Relaxed structures from a DFT study of these cases:
- a Ga vacancy with added 3 H near the interface of amorphous Al2O3 on amorphous InGaZnO4
- a Ga vacancy near the interface of amorphous Al2O3 on amorphous InGaZnO4

They can include metastable forms and reference structures, such as a clean host or a free molecule. Learned potentials proposed many of the starting structures, and made any amorphous part.

A periodic cell (Al52Ga19In20O158Zn20, charge +1), relaxed in r2SCAN:
269
Lattice="11 0 0 0 11 0 0 0 25.6374" pbc="T T T"
O 7.573 9.493 0.226
O 0.264 9.916 0.238
Ga 8.296 3.754 0.314
In 2.566 3.948 0.511
Zn 6.94 0.264 0.67
Zn 3.535 0.541 0.667
O 5.705 7.205 0.679
In 9.406 9.084 1.049
Ga 5.689 5.312 1.07
O 8.979 5.32 1.106
In 3.569 7.515 1.082
O 1.381 7.722 1.141
O 5.836 3.228 1.185
In 10.953 6.137 1.163
O 3.836 5.388 1.331
O 9.068 2.647 1.61
Zn 10.97 2.884 1.632
O 3.334 9.832 1.613
O 0.406 0.963 1.746
O 3.082 2.191 1.656
Zn 1.458 9.648 1.83
O 0.932 4.448 2.184
O 5.839 0.277 2.364
O 9.651 7.543 2.53
O 8.799 10.589 2.479
Ga 5.792 2.107 2.571
O 6.397 5.547 2.856
Zn 8.462 5.806 2.954
Ga 10.372 0.294 3.095
O 4.299 7.702 3.08
Ga 2.849 1.999 3.446
Zn 8.857 2.85 3.505
O 0.409 9.724 3.499
In 4.274 9.875 3.495
O 1.048 6.688 3.711
O 7.149 2.091 3.841
O 4.599 2.667 3.907
Zn 4.975 4.685 3.939
Ga 1.306 4.846 3.979
Ga 10.749 7.972 3.959
In 7.387 10.905 4.13
O 2.935 0.363 4.238
O 9.414 4.519 4.23
Zn 2.879 7.088 4.239
In 6.062 7.315 4.237
O 1.648 2.981 4.392
O 10.105 1.444 4.51
O 6.03 9.378 4.473
O 3.195 5.16 4.556
O 7.961 6.854 4.949
Zn 1.591 10.166 5.038
O 2.936 8.804 5.106
Ga 5.783 2.414 5.477
O 6.192 4.236 5.495
O 8.772 10.038 5.484
Zn 0.141 2.893 5.675
O 10.684 8.116 5.766
O 0.844 4.87 5.916
In 8.361 4.959 5.935
O 6.661 0.9 5.978
O 5.065 6.796 6.043
In 2.792 3.996 6.338
In 9.783 0.494 6.513
In 8.688 8.188 6.539
O 4.217 2.349 6.619
Zn 0.32 6.524 6.731
O 0.856 10.731 6.75
In 3.891 8.257 6.872
Zn 2.808 0.893 7.032
O 9.788 2.569 7.08
O 1.557 2.488 7.214
Zn 5.728 5.327 7.195
O 4.181 10.366 7.264
O 9.425 6.271 7.359
O 1.758 7.645 7.632
O 7.503 4.329 7.723
O 7.055 8.743 7.717
In 6.413 10.765 7.661
Ga 0.862 9.27 7.906
O 3.987 4.53 8.008
O 8.481 0.368 8.202
In 8.088 2.493 8.548
Ga 4.465 2.622 8.558
O 6.101 1.791 8.726
O 10.192 9.075 8.674
In 0.236 3.052 8.783
Zn 8.529 5.469 8.997
O 4.204 8.236 8.961
O 3.387 1.106 9.107
O 5.978 5.973 9.098
Ga 3.934 10.144 9.162
O 2.02 9.752 9.358
In 6.352 7.995 9.535
Zn 2.31 7.607 9.621
O 10.973 1.171 9.654
O 9.428 3.78 9.674
Ga 4.42 5.287 9.738
O 5.741 10.26 9.754
Zn 1.698 0.561 9.996
O 1.653 3.979 10.014
In 9.405 10.935 10.076
O 8.453 7.036 10.153
Ga 10.066 7.92 10.156
O 4.492 3.488 10.307
O 0.593 6.975 10.451
Zn 6.151 0.993 10.63
O 8.053 1.472 10.649
O 3.386 6.404 10.787
Ga 2.889 3.122 11.151
O 9.765 9.355 11.357
O 6.08 7.516 11.56
O 2.258 1.447 11.668
In 9.111 2.916 11.741
In 1.092 5.326 11.651
O 3.449 9.356 11.84
Zn 7.768 6.55 12.021
Ga 4.334 7.63 11.963
O 5.161 1.278 12.258
O 10.928 3.633 12.312
O 8.072 4.674 12.376
Zn 3.666 0.181 12.56
O 2.764 4.27 12.555
O 10.114 1.03 12.743
Ga 0.896 1.351 12.972
Ga 9.885 9.043 13.178
Ga 2.369 8.973 13.345
O 8.782 7.555 13.385
O 3.418 7.291 13.498
O 0.643 8.35 13.463
O 0.453 5.672 13.647
Ga 5.944 2.101 13.658
O 7.782 2.267 13.694
O 1.913 10.895 13.738
O 5.81 3.912 13.932
Zn 4.02 4.637 13.852
Al 7.705 4.186 14.029
Al 0.026 4.029 14.121
O 6.103 8.623 14.192
O 5.808 10.009 14.237
O 0.98 2.523 14.332
Al 0.597 7.034 14.681
O 9.616 10.041 14.678
In 9.297 1.134 14.793
O 9.377 3.849 14.856
O 7.373 5.747 14.957
Al 8.536 7.098 15.086
O 3.084 9.209 15.103
O 5.324 1.473 15.331
Al 3.645 7.532 15.391
O 5.574 7.87 15.384
O 4.193 5.769 15.483
Al 2.035 10.516 15.595
O 3.144 3.491 15.73
O 1.979 6.766 15.684
O 10.213 7.395 15.666
Al 6.131 10.935 15.752
O 0.694 4.297 16.03
Al 5.882 5.731 15.975
Al 1.383 2.543 16.081
O 7.786 0.345 16.191
Al 2.417 5.089 16.15
O 8.122 8.451 16.203
O 2.33 1.074 16.262
Al 9.868 9.098 16.262
O 0.567 9.784 16.327
Al 4.639 2.794 16.404
O 10.542 1.931 16.461
Al 9.761 3.634 16.704
O 5.839 4.099 16.755
Al 6.601 8.334 17.038
O 5.537 9.828 16.954
O 8.083 2.755 17.269
O 8.872 5.093 17.305
O 3.856 7.715 17.336
O 6.494 6.547 17.437
Al 7.339 4.27 17.691
O 2.782 10.248 17.693
Al 7.901 1.124 17.785
O 4.336 1.995 17.919
O 2.509 5.233 17.895
Al 4.181 9.321 17.924
O 1.579 2.613 18.027
Al 1.055 9.655 18.028
Al 2.682 1.107 18.135
Al 2.688 6.904 18.398
O 10.123 9.144 18.355
O 10.376 3.523 18.514
O 1.343 8.019 18.547
Al 10.897 1.801 18.633
O 6.502 0.573 18.691
O 9.347 0.796 18.726
Al 1.141 4.314 18.687
O 0.891 0.235 18.812
O 6.867 8.591 18.79
O 0.139 5.789 18.865
Al 9.456 5.106 19.137
Al 7.199 6.808 19.16
Al 10.674 7.47 19.22
O 7.385 4.793 19.37
O 8.943 6.882 19.354
Al 5.139 1.563 19.487
Al 9.464 10.286 19.625
O 4.572 9.359 19.682
O 3.37 0.938 19.872
Al 6.401 10.013 19.85
O 3.421 6.776 19.993
O 0.457 1.922 20.431
O 1.865 4.256 20.373
O 5.94 6.457 20.395
O 5.977 2.843 20.481
O 8.014 10.256 20.565
Al 0.981 0.206 20.698
Al 6.14 4.675 20.81
Al 4.84 7.804 20.799
O 2.106 9.795 20.847
O 5.568 0.395 20.907
O 9.758 4.75 20.891
O 0.121 7.527 20.95
O 10.481 10.315 21.025
Al 3.779 10.536 20.957
Al 2.928 5.496 21.097
Al 1.267 3.007 21.494
O 6.198 8.841 21.509
O 4.362 4.606 21.665
Al 6.599 1.703 21.837
Al 0.02 5.833 21.762
Al 1.669 8.197 21.766
O 3.597 8.243 22.05
O 1.778 6.293 22.171
Al 7.598 9.661 22.176
O 8.272 2.367 22.251
O 7.192 4.875 22.315
Al 8.893 4.223 22.366
O 0.981 0.486 22.514
O 2.668 2.481 22.52
O 0.354 3.959 22.63
Al 10.608 10.246 22.847
O 3.862 10.964 22.77
Al 4.128 3.388 22.934
O 6.991 0.142 23.046
O 9.071 9.101 22.999
O 5.602 2.426 23.145
O 9.768 5.971 23.055
Al 2.447 0.867 23.308
O 0.77 8.875 23.269
O 5.034 6.459 23.645
Al 6.588 5.772 23.723
Al 4.143 7.922 23.668
Al 9.275 7.478 23.762
Al 5.344 10.85 23.755
Al 8.695 1.739 23.873
O 9.994 0.544 24.178
O 9.298 3.563 24.228
O 7.583 7.183 24.21
Al 0.086 3.936 24.337
O 5.349 9.147 24.276
O 4.046 3.487 24.703
O 2.82 8.061 24.787
O 2.128 0.531 24.965
Al 5.704 2.659 25.033
Al 1.035 8.401 25.009
O 6.689 4.622 25.115
O 5.187 0.827 25.246
O 7.494 1.966 25.188
O 0.994 5.147 25.215
O 10.27 7.662 25.225
Al 6.551 8.235 25.213
O 0.576 2.578 25.351
Al 0.423 0.746 25.5

A periodic cell (Al52Ga19In20O158Zn20, charge +2, net moment 1 μB), relaxed in r2SCAN:
269
Lattice="11 0 0 0 11 0 0 0 25.6374" pbc="T T T"
Ga 8.252 3.723 0.05
O 7.591 9.446 0.215
O 0.313 9.979 0.253
In 2.571 3.966 0.463
O 5.749 7.164 0.622
Zn 6.769 0.078 0.74
Zn 3.494 0.558 0.675
In 3.636 7.537 1.043
O 9.026 5.209 1.1
Ga 5.693 5.286 1.075
O 1.459 7.773 1.135
In 9.439 9.14 1.076
O 5.821 3.203 1.159
In 0.052 6.195 1.226
O 3.845 5.399 1.296
Zn 10.994 2.962 1.549
O 3.037 2.215 1.63
O 9.039 3.011 1.609
O 3.381 9.835 1.591
O 0.249 1.056 1.688
Zn 1.506 9.672 1.83
O 0.929 4.477 2.192
O 5.789 0.273 2.398
O 9.651 7.506 2.518
O 8.796 10.604 2.504
Ga 5.84 2.108 2.568
O 6.424 5.535 2.85
Zn 8.451 5.819 2.983
Ga 10.388 0.305 3.111
O 4.368 7.704 3.058
Ga 2.879 2.001 3.427
O 0.405 9.724 3.461
In 4.306 9.874 3.498
Zn 8.886 2.856 3.571
O 1.073 6.702 3.64
O 7.209 2.044 3.801
O 4.632 2.659 3.886
Ga 10.751 7.955 3.95
Zn 5.015 4.687 3.97
Ga 1.337 4.856 3.968
O 2.91 0.339 4.17
O 9.406 4.55 4.218
Zn 2.911 7.09 4.178
In 7.448 10.892 4.21
In 6.08 7.325 4.305
O 1.679 2.987 4.355
O 10.108 1.456 4.509
O 3.223 5.169 4.538
O 6.063 9.387 4.489
O 7.981 6.876 4.989
Zn 1.604 10.112 5.014
O 2.979 8.783 5.085
Ga 5.763 2.385 5.487
O 6.215 4.193 5.51
Zn 0.143 2.871 5.624
O 8.841 10.066 5.576
O 10.721 8.089 5.739
O 0.851 4.858 5.866
In 8.36 4.964 5.941
O 6.659 0.888 5.976
O 5.088 6.767 6.101
In 2.777 3.94 6.285
O 4.182 2.274 6.565
In 8.77 8.207 6.634
In 9.865 0.499 6.65
Zn 0.366 6.503 6.717
O 0.91 10.669 6.735
In 3.86 8.208 6.897
Zn 2.768 0.818 7.017
O 9.743 2.614 7.034
O 1.528 2.423 7.103
Zn 5.739 5.302 7.267
O 9.489 6.23 7.331
O 4.194 10.291 7.298
O 1.778 7.627 7.609
O 7.029 8.709 7.718
In 6.404 10.729 7.659
O 7.501 4.381 7.759
O 3.982 4.454 7.937
Ga 0.853 9.242 7.936
O 8.456 0.344 8.25
In 8.073 2.487 8.495
Ga 4.412 2.556 8.493
O 6.085 1.76 8.63
O 10.153 8.921 8.575
In 0.269 3.068 8.713
Zn 8.684 5.443 8.955
O 4.13 8.188 9.027
O 3.372 1.048 9.059
O 5.824 5.903 9.228
Ga 3.884 10.105 9.206
O 10.975 1.049 9.254
O 1.966 9.714 9.414
In 6.264 7.947 9.49
Zn 2.189 7.528 9.61
O 9.425 3.735 9.67
O 1.686 4.093 9.742
Ga 4.209 5.15 9.696
O 5.69 10.243 9.837
Zn 1.661 0.608 9.966
O 8.383 6.987 10.102
O 4.535 3.396 10.227
Ga 10.039 7.862 10.173
In 9.452 10.986 10.154
O 0.525 6.849 10.421
Zn 6.132 1.064 10.515
O 8.012 1.499 10.632
O 3.236 6.27 10.814
O 9.783 9.299 11.323
In 1.271 5.066 11.5
O 2.245 1.355 11.615
Ga 3.583 2.593 11.573
Zn 7.37 6.165 11.622
O 5.982 7.477 11.554
In 9.046 2.936 11.681
O 3.622 9.352 11.843
Ga 4.217 7.469 11.906
O 5.036 1.445 12.123
O 10.332 0.669 12.231
O 10.951 3.354 12.304
O 8.095 4.663 12.4
O 2.905 3.959 12.565
Zn 4.934 10.431 12.624
Ga 0.885 1.522 12.8
Ga 10.613 9.908 12.949
O 8.28 7.677 13.172
O 0.686 8.332 13.26
Ga 2.418 9.08 13.305
O 7.533 8.595 13.422
O 0.547 5.517 13.452
O 3.379 7.346 13.486
O 7.913 2.203 13.638
Ga 6.03 1.853 13.73
O 1.366 10.726 13.747
O 5.862 3.729 13.842
Al 7.662 4.133 14.049
Zn 4.045 4.391 13.966
O 6.137 10.878 13.954
Al 10.98 3.97 14.108
O 0.695 2.333 14.401
Al 0.596 6.968 14.402
O 9.558 10.13 14.465
O 9.342 3.857 14.857
In 9.231 1.171 14.969
O 7.347 5.608 15.056
O 3.079 9.297 15.065
O 10.101 7.234 15.301
O 4.035 5.674 15.418
Al 3.667 7.536 15.354
O 5.316 1.651 15.53
O 5.554 7.602 15.509
O 1.883 6.8 15.564
Al 1.825 10.445 15.577
Al 6.072 0.062 15.722
O 3.003 3.438 15.761
Al 9.793 8.97 15.793
Al 5.744 5.853 15.942
O 0.605 4.278 15.956
Al 8.589 6.522 16.009
Al 1.316 2.515 16.104
Al 2.313 5.122 16.083
O 7.746 0.361 16.271
O 2.151 0.988 16.275
O 8.213 8.297 16.321
O 0.377 9.639 16.34
Al 4.525 2.87 16.536
O 10.447 1.94 16.576
Al 9.737 3.653 16.714
O 5.444 9.835 16.788
O 5.661 4.218 16.854
Al 6.513 8.325 16.866
O 8.006 2.89 17.223
O 8.948 5.23 17.183
O 3.768 7.698 17.322
O 6.743 6.407 17.438
Al 7.253 4.448 17.635
O 2.635 10.173 17.715
Al 7.801 1.24 17.824
O 2.36 5.26 17.837
Al 4.108 9.327 17.841
O 4.142 2 17.995
O 1.471 2.618 18.031
Al 0.875 9.587 18.087
Al 2.527 1.031 18.158
Al 2.634 6.897 18.397
O 10.27 3.58 18.542
O 1.266 7.945 18.585
O 6.381 0.599 18.67
Al 10.807 1.836 18.653
Al 1.109 4.314 18.743
O 6.734 8.591 18.667
O 10.155 9.138 18.694
O 0.789 0.249 18.814
O 9.228 0.895 18.801
Al 7.201 6.91 19.15
O 0.098 5.745 19.15
O 7.493 4.687 19.377
Al 9.405 5.062 19.365
O 8.909 6.852 19.428
Al 10.638 7.483 19.386
Al 4.983 1.516 19.502
O 4.521 9.352 19.626
Al 9.422 10.375 19.69
Al 6.331 10.011 19.79
O 3.262 0.829 19.925
O 3.458 6.734 19.948
O 1.972 4.199 20.34
O 5.949 6.412 20.312
O 0.428 1.97 20.447
O 5.887 2.822 20.435
O 7.932 10.228 20.532
Al 0.931 0.24 20.721
Al 6.133 4.649 20.748
Al 4.829 7.77 20.721
O 1.961 9.746 20.844
O 5.524 0.352 20.931
Al 3.668 10.378 20.993
O 9.687 4.711 21.105
Al 2.968 5.474 21.072
O 0.034 7.522 21.11
O 10.373 10.474 21.123
O 6.197 8.766 21.446
Al 1.342 2.997 21.491
Al 6.498 1.684 21.729
O 4.399 4.599 21.665
Al 1.611 8.187 21.796
Al 0.082 5.788 21.867
O 3.62 8.356 21.971
O 1.867 6.342 22.123
Al 7.603 9.553 22.125
O 8.18 2.197 22.21
O 7.137 4.786 22.286
Al 8.723 3.942 22.351
O 0.99 0.498 22.543
O 2.741 2.429 22.466
O 0.581 4.049 22.626
O 3.833 10.904 22.801
Al 4.155 3.361 22.907
Al 10.607 10.245 22.875
O 9.07 9.047 22.986
O 7.067 0.054 23.108
O 5.583 2.313 23.132
Al 2.458 0.877 23.316
O 10.138 6.019 23.336
O 0.767 8.893 23.315
O 5.064 6.513 23.542
Al 4.159 7.968 23.596
Al 6.582 5.761 23.667
Al 5.337 10.839 23.738
Al 8.394 1.272 23.759
Al 9.373 7.476 23.814
O 9.244 3.707 24.082
O 9.917 0.455 24.167
O 7.649 7.115 24.17
O 5.408 9.134 24.233
Al 0.008 4.179 24.258
O 4.064 3.468 24.672
O 2.862 8.102 24.749
O 2.099 0.662 24.982
Al 5.675 2.608 25.037
Al 1.075 8.447 25.037
O 6.653 4.616 25.069
O 7.495 1.946 25.153
Al 6.6 8.182 25.151
O 5.185 0.781 25.254
O 0.414 2.681 25.258
O 1.046 5.208 25.262
O 10.273 7.724 25.337
Al 0.364 0.833 25.451

A periodic cell (Al52Ga19In20O158Zn20, net moment 1 μB), relaxed in r2SCAN:
269
Lattice="11 0 0 0 11 0 0 0 25.6374" pbc="T T T"
O 7.586 9.477 0.247
Ga 8.288 3.728 0.328
O 0.281 9.916 0.262
In 2.573 3.942 0.509
Zn 6.914 0.238 0.668
Zn 3.562 0.528 0.685
O 5.719 7.18 0.672
Ga 5.7 5.294 1.093
O 8.981 5.304 1.087
In 3.587 7.506 1.088
O 1.397 7.713 1.136
In 9.421 9.087 1.089
O 5.874 3.216 1.191
In 10.957 6.133 1.163
O 3.845 5.379 1.329
O 3.097 2.193 1.638
O 9.062 2.637 1.63
O 3.37 9.787 1.584
Zn 10.966 2.879 1.66
O 0.407 0.962 1.77
Zn 1.494 9.639 1.843
O 0.929 4.451 2.183
O 5.814 0.275 2.326
O 9.675 7.508 2.536
Ga 5.83 2.091 2.584
O 8.837 10.545 2.566
O 6.413 5.537 2.881
Zn 8.465 5.776 2.946
O 4.349 7.69 3.096
Ga 10.412 0.284 3.152
Ga 2.876 2.002 3.433
Zn 8.873 2.817 3.545
O 0.447 9.7 3.503
In 4.344 9.874 3.463
O 1.117 6.693 3.693
O 7.167 2.041 3.864
O 4.623 2.664 3.896
Zn 5.012 4.676 3.993
Ga 1.359 4.846 3.967
Ga 10.789 7.941 3.955
O 2.95 0.331 4.135
O 9.35 4.52 4.245
Zn 2.928 7.103 4.287
In 6.085 7.32 4.306
In 7.477 10.909 4.256
O 1.663 2.976 4.359
O 10.109 1.435 4.549
O 6.093 9.39 4.457
O 3.226 5.164 4.575
O 7.974 6.898 5.021
Zn 1.655 10.155 5.02
O 3.031 8.824 5.132
Ga 5.737 2.379 5.513
Zn 0.121 2.869 5.641
O 6.176 4.197 5.559
O 10.718 8.084 5.746
O 8.837 10.095 5.653
O 0.839 4.853 5.874
O 6.651 0.895 6.034
In 8.308 4.986 5.956
O 5.094 6.779 6.122
In 2.783 4.001 6.359
O 4.132 2.288 6.564
In 8.756 8.22 6.649
Zn 0.333 6.494 6.716
O 0.929 10.71 6.739
In 9.846 0.485 6.776
In 3.956 8.287 6.93
Zn 2.743 0.864 7.09
O 9.722 2.596 7.074
O 1.493 2.494 7.169
Zn 5.649 5.311 7.349
O 9.455 6.236 7.365
O 4.203 10.375 7.367
O 1.825 7.607 7.569
O 7.011 8.784 7.739
O 7.453 4.431 7.787
Ga 0.874 9.203 7.844
In 6.396 10.815 7.766
O 3.968 4.461 8.052
O 8.43 0.401 8.398
O 10.154 8.902 8.421
In 8.049 2.558 8.525
Ga 4.355 2.652 8.517
O 6.037 1.884 8.64
In 0.23 3.057 8.761
Zn 8.568 5.52 9.019
O 4.22 8.271 9.035
O 3.287 1.138 9.098
O 5.905 5.98 9.257
O 1.963 9.697 9.345
Ga 3.883 10.159 9.278
O 10.923 1.062 9.356
Zn 2.268 7.55 9.546
In 6.336 8.028 9.541
O 9.445 3.831 9.641
O 5.656 10.431 9.924
Zn 1.6 0.483 10.012
O 1.641 3.913 10.01
Ga 9.982 7.941 10.027
O 8.332 7.092 10.139
Ga 4.616 5.194 10.274
O 0.479 6.946 10.33
In 9.355 0.251 10.417
O 4.497 3.312 10.393
Zn 5.964 1.381 10.57
O 7.908 1.754 10.671
O 3.177 6.357 10.755
Ga 2.805 2.976 11.149
O 9.84 9.415 11.204
O 2.102 1.371 11.62
In 1.176 5.377 11.576
O 6.054 8.169 11.647
In 9.071 3.117 11.713
O 3.578 9.328 11.79
Ga 4.287 7.446 11.945
O 5.331 5.748 12.022
Zn 7.302 6.519 12.045
Zn 5.391 10.061 12.211
O 5.271 1.058 12.327
O 10.875 3.777 12.275
O 8.009 4.755 12.421
O 10.09 1.028 12.492
O 2.813 4.184 12.524
O 8.846 7.56 12.852
Ga 0.896 1.223 12.978
Ga 10.047 9.016 12.996
Ga 2.476 9.162 13.303
O 0.731 8.311 13.352
Zn 4.296 4.848 13.481
O 3.372 7.38 13.512
O 0.721 5.618 13.635
Ga 5.966 2.002 13.705
O 7.828 2.265 13.713
O 1.542 10.749 13.865
O 5.851 3.807 13.989
O 6.256 10.384 13.965
Al 0.045 4.056 14.082
Al 7.695 4.164 14.067
O 0.872 2.478 14.274
O 9.52 9.98 14.458
Al 0.707 7.028 14.591
In 9.278 1.092 14.722
O 9.393 3.934 14.814
O 7.389 5.648 15.052
O 3.122 9.26 15.122
O 4.066 5.64 15.322
O 5.323 1.498 15.405
O 10.149 7.271 15.392
Al 3.709 7.528 15.361
O 5.581 7.569 15.495
Al 1.906 10.427 15.636
O 1.972 6.818 15.749
Al 6.146 10.96 15.686
O 3.014 3.388 15.812
Al 5.758 5.797 15.899
Al 9.784 8.995 15.92
Al 1.349 2.518 16.041
O 0.635 4.272 16.007
Al 8.625 6.516 16.024
Al 2.415 5.067 16.065
O 7.816 0.328 16.185
O 2.167 0.994 16.295
O 10.456 1.908 16.38
Al 4.561 2.809 16.422
O 8.211 8.265 16.384
O 0.402 9.661 16.359
Al 9.766 3.609 16.642
O 5.697 4.155 16.795
O 5.497 9.802 16.812
Al 6.5 8.245 16.903
O 8.032 2.868 17.198
O 8.952 5.196 17.185
O 6.712 6.361 17.444
O 3.872 7.675 17.368
Al 7.256 4.411 17.622
Al 7.883 1.202 17.743
O 2.675 10.175 17.699
O 2.462 5.214 17.845
Al 4.144 9.32 17.849
O 4.244 1.954 17.922
O 1.482 2.589 18.045
Al 2.586 1.06 18.134
Al 0.919 9.592 18.09
Al 2.665 6.878 18.363
O 10.289 3.53 18.485
O 6.473 0.584 18.628
O 1.316 7.959 18.583
O 10.171 9.122 18.647
Al 10.861 1.821 18.698
Al 1.13 4.311 18.668
O 6.727 8.535 18.699
O 0.83 0.226 18.844
O 9.295 0.859 18.751
O 0.101 5.756 18.953
Al 9.43 5.052 19.249
Al 7.2 6.84 19.166
Al 10.664 7.463 19.324
O 7.491 4.715 19.36
O 8.928 6.846 19.399
Al 5.089 1.541 19.46
O 4.528 9.365 19.636
Al 9.453 10.352 19.677
Al 6.359 9.999 19.772
O 3.299 0.907 19.887
O 3.423 6.742 19.964
O 5.934 6.397 20.341
O 1.881 4.237 20.358
O 0.431 1.94 20.472
O 5.96 2.816 20.459
O 7.96 10.215 20.515
Al 0.96 0.213 20.734
Al 4.822 7.774 20.734
Al 6.159 4.635 20.784
O 5.54 0.37 20.864
O 2.049 9.768 20.867
Al 3.739 10.495 20.942
O 9.775 4.693 20.973
Al 2.943 5.476 21.08
O 0.097 7.485 21.051
O 10.411 10.422 21.115
Al 1.306 3.003 21.504
O 6.188 8.78 21.453
O 4.375 4.587 21.653
Al 6.58 1.665 21.814
Al 0.051 5.776 21.845
Al 1.663 8.184 21.798
O 3.605 8.24 22.021
Al 7.576 9.617 22.133
O 1.817 6.282 22.177
O 8.252 2.339 22.254
O 7.181 4.864 22.309
Al 8.855 4.187 22.406
O 0.998 0.491 22.549
O 2.702 2.459 22.517
O 0.456 3.984 22.664
O 3.861 10.931 22.763
Al 4.147 3.382 22.931
Al 10.598 10.257 22.892
O 6.97 0.103 23.002
O 9.046 9.079 22.994
O 5.611 2.408 23.134
O 9.78 5.937 23.117
Al 2.471 0.858 23.325
O 0.764 8.878 23.295
O 5.022 6.435 23.631
Al 4.149 7.907 23.645
Al 6.577 5.758 23.725
Al 5.342 10.823 23.742
Al 9.276 7.468 23.777
Al 8.698 1.717 23.873
O 9.992 0.529 24.205
O 9.309 3.53 24.209
O 7.58 7.163 24.209
O 5.367 9.121 24.264
Al 0.093 3.932 24.351
O 4.063 3.481 24.701
O 2.831 8.05 24.774
O 2.146 0.536 24.985
Al 5.715 2.648 25.028
Al 1.047 8.4 25.026
O 6.692 4.598 25.105
O 5.191 0.812 25.222
O 7.5 1.943 25.184
O 1.002 5.145 25.223
O 10.267 7.672 25.242
Al 6.567 8.222 25.219
O 0.572 2.574 25.368
Al 0.442 0.744 25.53
